Relaxed structures from a DFT study of gaseous Fe(CO)4(NCMe); name: (acetonitrile)tetracarbonyliron

They can include metastable forms and fragments. An ion may have rearranged or come apart. Learned potentials proposed many of the starting structures.

The neutral form of Fe(CO)4(NCMe) (6 C, 1 Fe, 3 H, 1 N and 4 O atoms, singlet), relaxed in ωB97X-D3(BJ):
15
pbc="F F F"
Fe -0.203 1.293 -0.222
C 1.575 1.586 -0.026
O 2.7 1.763 0.1
C -0.88 0.886 -1.853
O -1.307 0.623 -2.883
C -1.29 1.347 1.227
O -1.975 1.372 2.146
C -0.479 3.032 -0.52
O -0.656 4.145 -0.712
C 0.494 -3.154 0.539
C 0.272 -1.731 0.295
N 0.098 -0.616 0.104
H 1.571 -3.352 0.63
H 0.087 -3.741 -0.297
H -0.008 -3.454 1.47

The cation of Fe(CO)4(NCMe) (6 C, 1 Fe, 3 H, 1 N and 4 O atoms, charge +1, doublet), relaxed in ωB97X-D3(BJ):
15
pbc="F F F"
Fe -0.374 1.226 -0.226
C 1.469 1.831 -0.222
O 2.546 2.165 -0.218
C -0.431 0.848 -2.082
O -0.446 0.616 -3.185
C -0.642 1.468 1.635
O -0.783 1.604 2.745
C -1.175 2.867 -0.543
O -1.654 3.872 -0.735
C 0.318 -3.231 0.556
C 0.113 -1.809 0.308
N -0.046 -0.692 0.113
H -0.606 -3.779 0.319
H 0.574 -3.385 1.614
H 1.136 -3.599 -0.079

The anion of Fe(CO)4(NCMe) (6 C, 1 Fe, 3 H, 1 N and 4 O atoms, charge -1, doublet), relaxed in ωB97X-D3(BJ):
15
pbc="F F F"
Fe 0.377 1.727 -0.551
C 0.126 3.398 -1.146
O -0.091 4.47 -1.533
C 1.034 0.518 -1.679
O 1.407 -0.325 -2.391
C 0.744 1.485 1.173
O 0.929 1.265 2.301
C -1.304 1.17 -0.532
O -2.397 0.778 -0.509
C -0.095 -1.953 0.656
C -0.222 -3.337 1.121
N -0.321 -4.425 1.487
H 0.362 -1.326 1.434
H -1.083 -1.539 0.412
H 0.533 -1.905 -0.243
